Relaxed structures: R-3m PdCoO2(0001) on P63/mmc Ru(0001)

1 cell of PdCoO2(0001) on 1 of Ru(0001), with [11-20] along [11-20]; the film is strained by −4.2% and −4.2% in the plane and +2.0% along its normal. The learned potential PET-MAD placed the film on the substrate, for up to three pairs of terminations. DFT then relaxed up to 6 Å on each side of the interface, with the rest of the substrate held and the rest of the film rigid, and the same atoms of each slab alone.

The interface (2 Co, 4 O, 2 Pd and 6 Ru atoms), relaxed in r2SCAN+rVV10:
14
Lattice="2.6992 0 0 -1.3496 2.3375 0 0 0 35.84" pbc="T T F"
Ru 0.001 1.557 6.537
Ru 1.35 0.779 8.589
Ru -0.001 1.557 10.741
Ru 1.34 0.782 12.879
Ru -0.002 1.556 14.991
Ru 1.347 0.776 17.058
Pd -0.014 1.558 19.282
O -0.008 1.552 21.397
Co 1.342 0.772 22.407
O 1.342 2.331 23.423
Pd 1.342 2.332 25.426
O 1.344 2.337 27.392
Co -0.007 1.557 28.433
O 1.343 0.779 29.357

The strained slab of R-3m PdCoO2(0001) alone (2 Co, 4 O and 2 Pd atoms), relaxed in r2SCAN+rVV10:
8
Lattice="2.6992 0 0 -1.3496 2.3375 0 0 0 24" pbc="T T F"
Pd 0.002 1.554 6.962
O -0.008 1.544 9.06
Co 1.341 0.765 10.068
O 1.342 2.323 11.084
Pd 1.341 2.322 13.09
O 1.343 2.327 15.056
Co -0.008 1.547 16.098
O 1.342 0.769 17.021

The interface (2 Co, 4 O, 2 Pd and 6 Ru atoms), relaxed in r2SCAN+rVV10:
14
Lattice="2.6992 0 0 -1.3496 2.3375 0 0 0 35.84" pbc="T T F"
Ru 0.001 1.557 6.571
Ru 1.35 0.779 8.623
Ru -0.001 1.557 10.774
Ru 1.342 0.781 12.914
Ru 0.002 1.553 15.042
Ru 1.345 0.776 17.066
O 1.338 0.778 19.121
Co 1.338 2.336 20.151
O -0.012 1.557 21.158
Pd -0.013 1.553 23.162
O -0.015 1.554 25.157
Co 1.334 0.774 26.173
O 1.335 2.334 27.165
Pd -0.001 0.008 29.28

The strained slab of R-3m PdCoO2(0001) alone (2 Co, 4 O and 2 Pd atoms), relaxed in r2SCAN+rVV10:
8
Lattice="2.6992 0 0 -1.3496 2.3375 0 0 0 24" pbc="T T F"
O 1.347 0.761 6.935
Co 1.347 2.319 7.867
O -0.003 1.54 8.916
Pd -0.005 1.537 10.898
O -0.007 1.536 12.902
Co 1.342 0.756 13.918
O 1.343 2.316 14.91
Pd -1.342 2.327 17.026
